Relaxed point defects in WSe4HfCl2 (C2)

Each is one defect in a periodic cell, named by the atoms that it adds and removes. Nearby atoms may have rearranged, and its site needn't be the most stable one. Unless it was free, the lattice is the bulk crystal's, which may come from another functional.

Se in place of one W atom (Cl24Hf12Se49W11, charge -6), relaxed in r2SCAN+rVV10:
96
Lattice="-9.8027 -5.8771 0.0111 -9.8027 5.8771 0.0111 2.5949 0 -19.7535" pbc="T T T"
Se -10.427 -3.885 -18.101
Se -7.203 -3.756 -18.063
Se -2.352 -0.982 -18.057
Se -8.827 -0.892 -18.085
Se -5.584 -0.894 -18.091
Se -13.783 1.992 -18.098
Se -10.51 1.971 -18.079
Se -7.204 2.035 -18.081
Se -3.899 1.971 -18.087
Se -15.197 -0.984 -18.005
Se -12.059 -0.986 -18.045
Se -9.017 4.888 -18.01
Se -3.935 -0.026 -14.962
Se -17.003 -0.023 -14.948
Se -10.458 -0.025 -14.949
Cl -5.187 3.283 -14.356
Cl -11.723 -3.335 -14.345
Cl -5.188 -3.336 -14.349
Cl -8.456 -2.592 -14.341
Cl -8.454 2.542 -14.346
Cl -11.72 3.282 -14.348
Se -12.511 -0.026 -13.681
Se -5.983 -0.024 -13.678
Se 0.563 -0.025 -13.692
Hf -7.242 -4.235 -12.828
Hf -10.507 -1.692 -12.827
Hf -3.98 -1.694 -12.837
Hf -10.51 1.641 -12.825
Hf -3.978 1.641 -12.835
Hf -7.241 4.189 -12.83
Se -15.037 -0.025 -12.153
Se -1.975 -0.027 -12.168
Se -8.5 -0.024 -12.148
Cl -9.316 -3.367 -11.401
Cl -12.583 -2.561 -11.404
Cl -6.048 -2.559 -11.406
Cl -12.583 2.51 -11.404
Cl -6.047 2.51 -11.409
Cl -9.316 3.318 -11.405
Se -4.07 -0.026 -10.656
Se -17.145 -0.026 -10.636
Se -10.612 -0.026 -10.649
Se -12.941 -0.026 -9.079
Se -6.398 -0.026 -9.085
Se 0.136 -0.026 -9.098
Cl -7.694 -3.368 -8.333
Cl -10.962 -2.559 -8.328
Cl -4.427 -2.562 -8.33
Cl -10.963 2.509 -8.325
Cl -4.427 2.51 -8.33
Cl -7.694 3.318 -8.328
Se -15.036 -0.028 -7.566
Se -8.51 -0.024 -7.585
Se -1.973 -0.026 -7.581
Hf -9.768 -4.235 -6.906
Hf -13.03 -1.694 -6.897
Hf -6.503 -1.692 -6.907
Hf -13.032 1.641 -6.898
Hf -6.501 1.641 -6.909
Hf -9.769 4.188 -6.904
Se -11.027 -0.025 -6.055
Se -4.499 -0.026 -6.053
Se -17.574 -0.025 -6.041
Cl -11.822 -3.336 -5.385
Cl -5.287 -3.336 -5.389
Cl -8.555 -2.592 -5.393
Cl -8.557 2.542 -5.387
Cl -11.823 3.283 -5.378
Cl -5.29 3.282 -5.386
Se -13.075 -0.027 -4.772
Se -6.552 -0.026 -4.785
Se -0.007 -0.023 -4.786
Se -9.805 -3.756 -1.671
Se -14.657 -0.982 -1.677
Se -4.949 -0.986 -1.689
Se -1.811 -0.984 -1.728
Se -9.804 2.035 -1.652
Se -6.499 1.971 -1.655
Se -7.992 4.889 -1.723
Se -6.581 -3.886 -1.632
Se -11.425 -0.894 -1.643
Se -8.182 -0.892 -1.649
Se -13.11 1.972 -1.647
Se -3.225 1.992 -1.636
W -14.673 -2.903 0.015
W -4.93 -2.903 0.005
W -11.427 -2.82 0.013
W -8.176 -2.82 0.007
W -16.207 0.033 0.017
W -13.076 0.031 0.014
W -6.527 0.031 0.005
W -3.396 0.033 0.003
W -9.801 0.104 0.01
W -11.509 2.966 0.011
W -8.094 2.965 0.009
Se -9.802 5.155 0.011

Se in place of one W atom (Cl24Hf12Se49W11, charge -1, atomic moments summing to 0.9 μB), loosely relaxed in r2SCAN+rVV10:
96
Lattice="-9.8027 -5.8771 0.0111 -9.8027 5.8771 0.0111 2.5949 0 -19.7535" pbc="T T T"
W -8.926 -2.859 -19.725
W -2.254 -2.846 -19.745
W -10.564 0.005 -19.711
W -0.7 0.111 -19.747
W -8.732 3.153 -19.737
Se -5.545 -0.926 -18.175
Se -4.024 1.988 -18.156
Se -10.544 -3.836 -18.065
Se -7.197 -3.739 -18.096
Se -12.18 -0.95 -18.052
Se -8.923 -0.92 -18.064
Se -2.266 -0.932 -18.066
Se -15.371 -0.784 -18.085
Se 0.955 -0.79 -18.104
Se -13.681 2.044 -18.074
Se -10.391 2.004 -18.124
Se -7.192 2.495 -17.751
Se -10.565 -0.115 -15.188
Se -4.019 -0.096 -15.163
Se -17.073 -0.081 -15.125
Cl -11.773 -3.445 -14.529
Cl -5.227 -3.441 -14.52
Cl -8.492 -2.623 -14.529
Cl -8.499 2.44 -14.514
Cl -11.758 3.267 -14.532
Cl -5.223 3.273 -14.523
Se -5.956 -0.084 -13.854
Se 0.586 -0.084 -13.852
Se -12.493 -0.077 -13.835
Hf -10.551 -1.802 -13.058
Hf -10.55 1.622 -13.052
Hf -7.278 -4.243 -13.025
Hf -4.01 -1.798 -13.05
Hf -4.012 1.625 -13.048
Hf -7.278 4.079 -13.028
Se -8.599 -0.091 -12.254
Se -15.127 -0.085 -12.202
Se -2.056 -0.086 -12.243
Cl -9.333 -3.428 -11.56
Cl -12.598 -2.615 -11.562
Cl -6.062 -2.605 -11.555
Cl -12.595 2.446 -11.56
Cl -6.065 2.435 -11.56
Cl -9.334 3.256 -11.559
Se -17.062 -0.087 -10.881
Se -10.513 -0.089 -10.912
Se -3.977 -0.086 -10.911
Se 0.051 -0.087 -8.852
Se -13.035 -0.086 -8.822
Se -6.498 -0.089 -8.82
Cl -7.678 -3.428 -8.173
Cl -10.95 -2.606 -8.178
Cl -4.413 -2.615 -8.171
Cl -10.946 2.435 -8.173
Cl -4.416 2.446 -8.173
Cl -7.677 3.256 -8.174
Se -14.955 -0.086 -7.49
Se -8.413 -0.091 -7.479
Se -1.884 -0.086 -7.531
Hf -9.733 -4.244 -6.708
Hf -13.001 -1.798 -6.683
Hf -6.46 -1.802 -6.675
Hf -12.999 1.625 -6.685
Hf -6.461 1.622 -6.681
Hf -9.733 4.079 -6.705
Se -17.597 -0.085 -5.881
Se -11.056 -0.085 -5.879
Se -4.518 -0.077 -5.898
Cl -11.784 -3.441 -5.213
Cl -5.238 -3.445 -5.204
Cl -8.52 -2.624 -5.204
Cl -8.512 2.44 -5.219
Cl -11.788 3.272 -5.21
Cl -5.253 3.267 -5.201
Se -12.992 -0.096 -4.569
Se 0.062 -0.081 -4.608
Se -6.447 -0.115 -4.545
Se -9.818 2.495 -1.982
Se -6.466 -3.836 -1.668
Se -14.745 -0.932 -1.667
Se -8.088 -0.92 -1.669
Se -4.831 -0.95 -1.681
Se -3.329 2.044 -1.659
Se -9.814 -3.739 -1.637
Se -11.466 -0.926 -1.558
Se -17.965 -0.79 -1.629
Se -1.64 -0.784 -1.648
Se -12.986 1.988 -1.577
Se -6.62 2.004 -1.609
W -9.803 -5.672 0.01
W -8.084 -2.859 -0.008
W -14.757 -2.846 0.012
W -6.447 0.005 -0.022
W -16.311 0.111 0.014
Se -9.803 0.985 0.01
W -8.279 3.153 0.004

Se in place of one W atom (Cl24Hf12Se49W11, charge -5, atomic moments summing to 0.8 μB), relaxed in r2SCAN+rVV10:
96
Lattice="-9.8027 -5.8771 0.0111 -9.8027 5.8771 0.0111 2.5949 0 -19.7535" pbc="T T T"
Se -10.422 -3.892 -18.102
Se -7.203 -3.757 -18.087
Se -12.051 -0.986 -18.053
Se -2.359 -0.984 -18.064
Se -8.83 -0.88 -18.077
Se -5.581 -0.882 -18.082
Se -13.789 1.985 -18.099
Se -10.516 1.974 -18.07
Se -7.204 2.026 -18.08
Se -3.892 1.975 -18.078
Se -15.188 -1.002 -18.004
Se -9.025 4.872 -18.01
Se -17.008 -0.021 -14.956
Se -10.466 -0.023 -14.959
Se -3.935 -0.024 -14.965
Cl -11.728 -3.332 -14.353
Cl -5.192 -3.334 -14.357
Cl -8.46 -2.59 -14.352
Cl -8.46 2.544 -14.356
Cl -11.725 3.284 -14.356
Cl -5.191 3.286 -14.364
Se -12.516 -0.024 -13.681
Se -5.985 -0.023 -13.682
Se 0.557 -0.023 -13.695
Hf -7.246 -4.23 -12.832
Hf -10.511 -1.693 -12.828
Hf -3.983 -1.695 -12.837
Hf -10.513 1.645 -12.827
Hf -3.981 1.647 -12.836
Hf -7.245 4.187 -12.834
Se -15.043 -0.024 -12.155
Se -8.507 -0.023 -12.159
Se -1.981 -0.024 -12.171
Cl -9.318 -3.367 -11.407
Cl -12.585 -2.558 -11.406
Cl -6.051 -2.558 -11.411
Cl -12.585 2.511 -11.406
Cl -6.05 2.511 -11.415
Cl -9.317 3.319 -11.409
Se -10.607 -0.024 -10.65
Se -4.071 -0.024 -10.66
Se -17.143 -0.024 -10.644
Se -12.939 -0.024 -9.074
Se -6.404 -0.024 -9.084
Se 0.132 -0.024 -9.09
Cl -7.692 -3.367 -8.327
Cl -10.959 -2.558 -8.323
Cl -4.425 -2.559 -8.328
Cl -10.96 2.511 -8.32
Cl -4.425 2.511 -8.328
Cl -7.693 3.319 -8.325
Se -15.029 -0.025 -7.562
Se -8.504 -0.023 -7.574
Se -1.967 -0.024 -7.579
Hf -9.765 -4.23 -6.901
Hf -13.027 -1.695 -6.897
Hf -6.499 -1.693 -6.906
Hf -13.029 1.647 -6.898
Hf -6.498 1.645 -6.907
Hf -9.765 4.187 -6.9
Se -11.025 -0.023 -6.052
Se -4.495 -0.024 -6.053
Se -17.567 -0.023 -6.039
Cl -11.818 -3.334 -5.377
Cl -5.283 -3.333 -5.381
Cl -8.55 -2.59 -5.382
Cl -8.551 2.544 -5.378
Cl -11.819 3.286 -5.37
Cl -5.285 3.284 -5.378
Se -13.075 -0.024 -4.768
Se -6.544 -0.023 -4.775
Se -0.003 -0.022 -4.778
Se -14.649 -0.984 -1.67
Se -4.957 -0.986 -1.681
Se -1.82 -1.002 -1.729
Se -11.428 -0.882 -1.652
Se -8.179 -0.88 -1.657
Se -13.116 1.975 -1.656
Se -9.805 2.026 -1.654
Se -6.492 1.975 -1.663
Se -7.984 4.872 -1.724
Se -6.587 -3.893 -1.631
Se -9.805 -3.757 -1.647
Se -3.219 1.985 -1.635
W -14.669 -2.91 0.015
W -4.934 -2.91 0.005
W -11.41 -2.805 0.013
W -8.193 -2.805 0.007
W -16.218 0.021 0.017
W -13.071 0.047 0.014
W -6.532 0.047 0.006
W -3.385 0.021 0.003
W -9.802 0.098 0.01
W -11.514 2.953 0.011
W -8.089 2.953 0.008
Se -9.802 5.118 0.01

Se in place of one W atom (Cl24Hf12Se49W11, charge +1, atomic moments summing to 0.9 μB), loosely relaxed in r2SCAN+rVV10:
96
Lattice="-9.8027 -5.8771 0.0111 -9.8027 5.8771 0.0111 2.5949 0 -19.7535" pbc="T T T"
Se -5.551 -3.672 -19.71
W -8.954 -2.924 -19.729
W -13.667 0.022 -19.724
W 2.554 0.02 -19.747
W -10.42 0.056 -19.734
W -11.965 2.948 -19.733
Se -5.577 -0.822 -18.174
Se -15.354 -0.908 -18.059
Se -12.053 -0.949 -18.071
Se -8.767 -0.945 -18.108
Se -2.351 -0.945 -18.145
Se -10.374 1.98 -18.054
Se -7.179 2.103 -18.065
Se -3.933 2.077 -18.081
Se -8.876 4.934 -18.08
Se -10.535 -3.911 -18.045
Se -7.395 -3.928 -18.014
Se -13.507 1.948 -17.994
Se -3.994 -0.042 -15.167
Se -17.039 -0.049 -15.118
Se -10.5 -0.039 -15.135
Cl -11.724 -3.38 -14.526
Cl -5.19 -3.391 -14.528
Cl -8.451 -2.572 -14.522
Cl -8.455 2.493 -14.516
Cl -11.72 3.303 -14.534
Cl -5.186 3.309 -14.529
Se -12.44 -0.038 -13.833
Se -5.91 -0.035 -13.833
Se 0.628 -0.038 -13.837
Hf -7.231 -4.196 -13.015
Hf -10.5 -1.758 -13.017
Hf -3.967 -1.756 -13.041
Hf -10.501 1.683 -13.015
Hf -3.965 1.679 -13.036
Hf -7.232 4.116 -13.012
Se -2.018 -0.04 -12.268
Se -15.087 -0.039 -12.222
Se -8.557 -0.038 -12.228
Cl -12.551 -2.567 -11.551
Cl -6.013 -2.559 -11.554
Cl -12.551 2.493 -11.553
Cl -6.013 2.482 -11.552
Cl -9.284 -3.39 -11.547
Cl -9.285 3.313 -11.542
Se -16.996 -0.038 -10.874
Se -10.47 -0.039 -10.886
Se -3.914 -0.04 -10.903
Se -0.028 -0.032 -8.857
Se -13.112 -0.033 -8.837
Se -6.57 -0.035 -8.835
Cl -7.744 -3.376 -8.177
Cl -11.016 -2.555 -8.183
Cl -4.481 -2.555 -8.176
Cl -11.017 2.49 -8.181
Cl -4.482 2.492 -8.18
Cl -7.746 3.313 -8.183
Se -15.013 -0.033 -7.479
Se -8.478 -0.033 -7.487
Se -1.939 -0.032 -7.512
Hf -9.797 -4.187 -6.716
Hf -13.067 -1.754 -6.705
Hf -6.533 -1.745 -6.694
Hf -13.067 1.687 -6.704
Hf -6.533 1.683 -6.701
Hf -9.798 4.123 -6.716
Se -17.66 -0.032 -5.896
Se -11.122 -0.031 -5.905
Se -4.591 -0.028 -5.897
Cl -11.844 -3.382 -5.208
Cl -5.306 -3.38 -5.204
Cl -8.584 -2.566 -5.202
Cl -8.578 2.502 -5.21
Cl -11.849 3.315 -5.204
Cl -5.312 3.316 -5.204
Se -13.045 -0.042 -4.581
Se -6.519 -0.032 -4.565
Se 0.012 -0.036 -4.609
Se -9.971 -3.898 -1.676
Se -6.33 -3.92 -1.696
Se -1.659 -0.931 -1.666
Se -8.148 -0.73 -1.704
Se -12.981 1.973 -1.67
Se -3.323 1.978 -1.686
Se -9.78 2.094 -1.68
Se -6.523 2.116 -1.684
Se -8.145 4.979 -1.656
Se -11.359 -0.955 -1.602
Se -4.925 -0.959 -1.631
Se -14.651 -0.933 -1.641
W -14.686 -2.87 0.015
W -3.288 0.058 -0.003
W -9.751 0.201 0.013
W -6.559 0.193 -0.039
W -11.416 3.014 0.007
W -8.153 3.056 0.002

Se in place of one Cl atom (Cl23Hf12Se49W12, charge -1), relaxed in r2SCAN+rVV10:
96
Lattice="-9.8027 -5.8771 0.0111 -9.8027 5.8771 0.0111 2.5949 0 -19.7535" pbc="T T T"
W -7.208 -5.81 -19.738
W -8.844 -2.875 -19.735
W -5.571 -2.875 -19.742
W -2.308 -2.873 -19.738
W -13.743 0.074 -19.732
W -10.475 0.068 -19.736
W -0.674 0.071 -19.746
W -8.841 3.001 -19.738
W -5.576 3.003 -19.741
Se -10.473 -3.862 -18.072
Se -7.204 -3.86 -18.083
Se -15.37 -0.925 -18.077
Se -12.114 -0.93 -18.084
Se -8.835 -0.924 -18.084
Se -5.578 -0.929 -18.091
Se -2.304 -0.921 -18.091
Se -13.738 2.016 -18.065
Se -10.472 2.016 -18.076
Se -7.204 2.014 -18.078
Se -3.936 2.018 -18.09
Se -8.847 4.947 -18.085
Se -10.494 -0.056 -15.155
Se -17.016 -0.027 -15.136
Se -3.981 -0.004 -15.138
Se -11.654 3.401 -14.668
Cl -11.691 -3.402 -14.49
Cl -5.213 -3.378 -14.55
Cl -8.44 -2.557 -14.527
Cl -8.354 2.478 -14.522
Cl -5.137 3.335 -14.511
Se -12.435 -0.038 -13.858
Se 0.657 -0.052 -13.847
Se -5.906 -0.019 -13.805
Hf -3.909 -1.762 -13.082
Hf -10.531 1.768 -13.087
Hf -7.221 -4.183 -13.033
Hf -10.488 -1.705 -13.015
Hf -3.944 1.674 -13.012
Hf -7.209 4.125 -13.032
Se -15.067 -0.018 -12.23
Se -8.546 -0.01 -12.232
Se -2.009 -0.05 -12.228
Cl -9.284 -3.4 -11.566
Cl -6.008 -2.575 -11.554
Cl -12.531 -2.547 -11.533
Cl -12.544 2.507 -11.525
Cl -5.978 2.52 -11.529
Cl -9.232 3.312 -11.539
Se -16.974 -0.029 -10.879
Se -10.464 -0.013 -10.891
Se -3.925 -0.022 -10.877
Se -6.547 -0.031 -8.861
Se -0.021 -0.035 -8.863
Se -13.085 -0.035 -8.849
Cl -7.737 -3.389 -8.191
Cl -11.004 -2.557 -8.185
Cl -4.469 -2.558 -8.197
Cl -11.003 2.493 -8.184
Cl -4.467 2.492 -8.191
Cl -7.735 3.325 -8.188
Se -15.003 -0.034 -7.509
Se -8.468 -0.034 -7.523
Se -1.936 -0.034 -7.521
Hf -9.792 -4.195 -6.719
Hf -13.058 -1.748 -6.713
Hf -6.523 -1.748 -6.728
Hf -13.058 1.683 -6.717
Hf -6.523 1.681 -6.726
Hf -9.791 4.129 -6.715
Se -17.65 -0.031 -5.888
Se -11.114 -0.031 -5.898
Se -4.578 -0.032 -5.908
Cl -11.839 -3.384 -5.216
Cl -5.306 -3.383 -5.229
Cl -8.577 -2.56 -5.221
Cl -8.573 2.492 -5.222
Cl -11.845 3.315 -5.212
Cl -5.309 3.314 -5.221
Se -13.053 -0.036 -4.594
Se -6.518 -0.039 -4.605
Se 0.017 -0.037 -4.607
Se -3.27 2.013 -1.654
Se -9.806 -3.86 -1.638
Se -6.536 -3.861 -1.649
Se -14.71 -0.923 -1.634
Se -11.432 -0.931 -1.633
Se -8.175 -0.926 -1.641
Se -4.896 -0.931 -1.641
Se -1.641 -0.925 -1.646
Se -13.075 2.019 -1.634
Se -9.807 2.015 -1.647
Se -6.539 2.018 -1.646
Se -8.164 4.948 -1.636
W -14.702 -2.874 0.016
W -9.803 0.072 0.013
W -6.535 0.068 0.007

Se in place of one Cl atom (Cl23Hf12Se49W12, charge -3), loosely relaxed in r2SCAN+rVV10:
96
Lattice="-9.8027 -5.8771 0.0111 -9.8027 5.8771 0.0111 2.5949 0 -19.7535" pbc="T T T"
W -8.85 -2.888 -19.738
W -2.311 -2.891 -19.744
W -10.483 0.052 -19.736
W -7.216 0.055 -19.738
W -3.946 0.054 -19.742
W -0.678 0.054 -19.747
W -8.852 2.989 -19.737
W -5.582 2.992 -19.74
Se -10.48 -3.877 -18.073
Se -7.212 -3.875 -18.083
Se -15.38 -0.936 -18.074
Se -12.121 -0.943 -18.08
Se -8.846 -0.939 -18.077
Se -5.582 -0.943 -18.086
Se -2.307 -0.94 -18.088
Se -13.747 1.999 -18.072
Se -10.48 1.998 -18.073
Se -7.212 2.001 -18.074
Se -3.943 2.003 -18.084
Se -8.853 4.934 -18.08
Se -17.077 -0.027 -15.069
Se -3.92 -0.025 -15.118
Se -10.551 -0.027 -15.003
Cl -5.196 -3.389 -14.517
Cl -5.207 3.345 -14.487
Cl -11.753 -3.312 -14.436
Cl -8.52 -2.591 -14.442
Cl -8.474 2.498 -14.402
Cl -11.72 3.249 -14.42
Se -5.95 -0.034 -13.859
Se 0.598 -0.018 -13.769
Se -12.468 -0.021 -13.652
Hf -4.036 -1.758 -12.971
Hf -3.995 1.67 -13.017
Hf -7.255 4.181 -12.957
Hf -7.206 -4.125 -12.906
Hf -10.506 -1.716 -12.843
Hf -10.503 1.657 -12.833
Se -8.542 -0.054 -12.21
Se -15.082 -0.04 -12.156
Se -2.031 -0.024 -12.238
Cl -9.364 -3.429 -11.463
Cl -12.605 -2.589 -11.48
Cl -6.055 2.465 -11.549
Cl -9.291 3.354 -11.453
Se -6.088 -2.468 -11.418
Cl -12.549 2.547 -11.448
Se -3.949 -0.011 -10.894
Se -17.004 -0.047 -10.803
Se -10.561 -0.027 -10.628
Se -12.884 -0.015 -9.074
Se -6.555 -0.022 -8.892
Se 0.099 -0.019 -8.87
Cl -10.941 -2.606 -8.255
Cl -4.424 -2.483 -8.268
Cl -4.44 2.458 -8.279
Cl -7.684 -3.356 -8.21
Cl -10.934 2.57 -8.247
Cl -7.682 3.322 -8.208
Se -1.854 -0.017 -7.569
Se -15.117 -0.015 -7.501
Se -8.452 -0.011 -7.508
Hf -13.06 -1.677 -6.915
Hf -13.061 1.646 -6.914
Hf -6.478 -1.724 -6.772
Hf -6.48 1.69 -6.767
Hf -9.705 -4.202 -6.72
Hf -9.707 4.173 -6.713
Se -11.088 -0.016 -6.043
Se -4.516 -0.016 -5.967
Se -17.469 -0.015 -5.912
Cl -11.822 -3.3 -5.334
Cl -5.255 -3.343 -5.308
Cl -11.823 3.268 -5.325
Cl -5.253 3.308 -5.305
Cl -8.529 -2.517 -5.239
Cl -8.523 2.487 -5.236
Se -13.032 -0.017 -4.737
Se -0.077 -0.012 -4.666
Se -6.445 -0.02 -4.643
Se -6.544 -3.877 -1.656
Se -1.647 -0.942 -1.655
Se -3.276 1.998 -1.659
Se -9.814 -3.877 -1.648
Se -14.715 -0.939 -1.644
Se -11.442 -0.942 -1.642
Se -8.18 -0.936 -1.645
Se -4.903 -0.945 -1.645
Se -13.08 1.999 -1.644
Se -9.815 2.002 -1.646
Se -6.546 2.004 -1.648
Se -8.178 4.935 -1.65
W -9.813 -5.825 0.012
W -14.71 -2.887 0.016
W -8.176 -2.888 0.008
W -16.346 0.054 0.016

Cl in place of one Hf atom (Cl25Hf11Se48W12, charge +1), loosely relaxed in r2SCAN+rVV10:
96
Lattice="-9.8027 -5.8771 0.0111 -9.8027 5.8771 0.0111 2.5949 0 -19.7535" pbc="T T T"
W -7.184 -5.8 -19.718
W -12.08 -2.867 -19.716
W -8.819 -2.862 -19.718
W -5.556 -2.867 -19.726
W -2.285 -2.863 -19.729
W -13.723 0.091 -19.7
W -10.458 0.081 -19.727
W -7.189 0.086 -19.724
W -3.922 0.08 -19.732
W -0.648 0.083 -19.731
W -8.823 3.022 -19.715
W -5.56 3.015 -19.716
Se -10.444 -3.856 -18.069
Se -7.182 -3.854 -18.062
Se -15.357 -0.912 -18.052
Se -12.075 -0.918 -18.079
Se -8.823 -0.908 -18.08
Se -5.563 -0.919 -18.09
Se -2.28 -0.91 -18.088
Se -13.72 2.037 -18.054
Se -10.452 2.031 -18.071
Se -7.19 2.028 -18.058
Se -3.919 2.024 -18.081
Se -8.818 4.967 -18.058
Se -10.544 -0.17 -15.29
Se -3.933 -0.069 -15.338
Cl -11.437 -3.59 -14.658
Se -16.773 -0.156 -14.69
Cl -8.927 2.567 -14.675
Cl -11.962 3.228 -14.679
Cl -4.69 3.362 -14.743
Cl -5.281 -3.3 -14.606
Cl -8.41 -2.618 -14.587
Se -5.873 0.143 -14.06
Se -12.369 -0.142 -13.911
Se 1.094 -0.367 -13.301
Hf -3.812 1.71 -13.309
Hf -10.449 -1.871 -13.171
Hf -4.05 -1.671 -13.173
Hf -10.604 1.926 -13.044
Hf -7.161 -4.065 -12.946
Se -1.964 -0.085 -12.403
Se -8.694 0.103 -12.447
Se -15.038 0.174 -12.157
Cl -7.105 3.359 -12.207
Cl -12.42 -2.653 -11.695
Cl -6.124 -2.21 -11.659
Cl -12.891 2.406 -11.735
Cl -9.247 -3.311 -11.551
Cl -5.526 2.064 -11.461
Cl -9.959 3.262 -11.249
Se -10.535 -0.08 -11.072
Se -3.778 -0.102 -10.961
Se -16.763 0.323 -10.738
Se -13.101 -0.044 -8.821
Se -6.605 -0.033 -8.833
Se -0.066 -0.038 -8.848
Cl -7.783 -3.383 -8.18
Cl -11.036 -2.558 -8.172
Cl -4.511 -2.564 -8.189
Cl -11.044 2.472 -8.151
Cl -4.494 2.482 -8.168
Cl -7.774 3.317 -8.195
Se -15.028 -0.038 -7.507
Se -8.512 -0.037 -7.498
Se -1.968 -0.036 -7.491
Hf -9.828 -4.198 -6.697
Hf -13.085 -1.76 -6.686
Hf -6.559 -1.762 -6.701
Hf -13.089 1.684 -6.691
Hf -6.564 1.699 -6.706
Hf -9.825 4.12 -6.702
Se -17.683 -0.036 -5.893
Se -11.151 -0.036 -5.868
Se -4.626 -0.033 -5.902
Cl -11.869 -3.389 -5.194
Cl -5.34 -3.388 -5.213
Cl -8.606 -2.568 -5.202
Cl -8.601 2.496 -5.206
Cl -11.879 3.314 -5.19
Cl -5.343 3.315 -5.204
Se -13.095 -0.041 -4.577
Se -6.557 -0.038 -4.591
Se 0.001 -0.046 -4.589
Se -9.787 -3.852 -1.62
Se -6.519 -3.855 -1.629
Se -14.696 -0.913 -1.611
Se -11.413 -0.918 -1.62
Se -8.157 -0.914 -1.622
Se -4.877 -0.916 -1.626
Se -1.615 -0.912 -1.625
Se -13.051 2.034 -1.622
Se -9.788 2.032 -1.622
Se -6.52 2.033 -1.624
Se -3.248 2.026 -1.637
Se -8.14 4.963 -1.609

Cl in place of one Hf atom (Cl25Hf11Se48W12, charge -1), loosely relaxed in r2SCAN+rVV10:
96
Lattice="-9.8027 -5.8771 0.0111 -9.8027 5.8771 0.0111 2.5949 0 -19.7535" pbc="T T T"
Se -10.496 -3.872 -18.105
Se -7.225 -3.873 -18.102
Se -15.391 -0.935 -18.114
Se -12.13 -0.934 -18.111
Se -8.856 -0.93 -18.106
Se -5.593 -0.935 -18.113
Se -2.317 -0.932 -18.134
Se -13.754 2.007 -18.104
Se -10.49 2.015 -18.117
Se -7.228 2.013 -18.111
Se -3.958 2.012 -18.123
Se -8.88 4.94 -18.147
Se -7.343 5.393 -15.267
Se -3.846 0.005 -15.197
Se -10.543 0.073 -15.142
Cl -4.675 -3.336 -14.638
Cl -11.811 -3.305 -14.54
Cl -8.732 -2.441 -14.537
Cl -8.312 2.299 -14.391
Cl -5.142 3.362 -14.442
Cl -11.341 3.512 -14.441
Se -5.798 -0.118 -13.931
Se -12.465 0.072 -13.838
Se 0.999 0.229 -13.733
Hf -3.82 -1.743 -13.068
Hf -10.591 -1.743 -12.99
Hf -3.944 1.642 -13.04
Hf -10.441 1.657 -12.991
Hf -7.17 4.027 -12.964
Cl -7.215 -4.016 -12.848
Se -1.907 0.056 -12.263
Se -15.405 0.316 -12.167
Se -8.602 -0.14 -12.105
Cl -12.887 -2.338 -11.634
Cl -6.076 2.21 -11.627
Cl -9.244 3.353 -11.554
Cl -5.65 -2.325 -11.453
Cl -12.408 2.573 -11.522
Cl -9.825 -3.318 -11.359
Se -3.755 0.083 -10.863
Se -10.556 0.023 -10.838
Se -16.624 -0.657 -10.546
Se -0.017 -0.048 -8.87
Se -6.548 -0.061 -8.842
Se -13.09 -0.036 -8.821
Cl -7.735 -3.4 -8.203
Cl -11.017 -2.561 -8.17
Cl -4.455 -2.568 -8.167
Cl -11.008 2.478 -8.16
Cl -4.485 2.49 -8.182
Cl -7.763 3.279 -8.183
Se -8.468 -0.052 -7.512
Se -14.995 -0.037 -7.461
Se -1.931 -0.045 -7.519
Hf -9.791 -4.206 -6.733
Hf -13.056 -1.761 -6.698
Hf -6.523 -1.773 -6.719
Hf -13.054 1.676 -6.688
Hf -6.521 1.655 -6.712
Hf -9.8 4.123 -6.709
Se -4.579 -0.051 -5.892
Se -17.647 -0.045 -5.898
Se -11.111 -0.044 -5.877
Cl -11.836 -3.4 -5.212
Cl -5.302 -3.39 -5.203
Cl -8.574 -2.584 -5.222
Cl -8.57 2.482 -5.221
Cl -11.84 3.309 -5.19
Cl -5.309 3.294 -5.211
Se -13.05 -0.054 -4.577
Se -6.528 -0.06 -4.603
Se 0.021 -0.04 -4.614
Se -9.826 -3.862 -1.664
Se -6.564 -3.87 -1.681
Se -14.728 -0.927 -1.662
Se -11.447 -0.939 -1.655
Se -8.198 -0.933 -1.665
Se -4.922 -0.938 -1.679
Se -1.66 -0.927 -1.69
Se -13.096 2.007 -1.672
Se -9.824 2.001 -1.681
Se -6.557 2.011 -1.676
Se -3.289 2.019 -1.688
Se -8.182 4.941 -1.667
W -9.824 -5.815 -0.021
W -14.722 -2.878 -0.013
W -11.457 -2.882 -0.004
W -8.188 -2.883 -0.012
W -4.923 -2.883 -0.028
W -16.355 0.066 -0.009
W -13.088 0.062 -0.011
W -9.822 0.064 -0.009
W -6.556 0.061 -0.022
W -3.294 0.071 -0.041
W -11.456 2.994 -0.03
W -8.192 2.994 -0.022
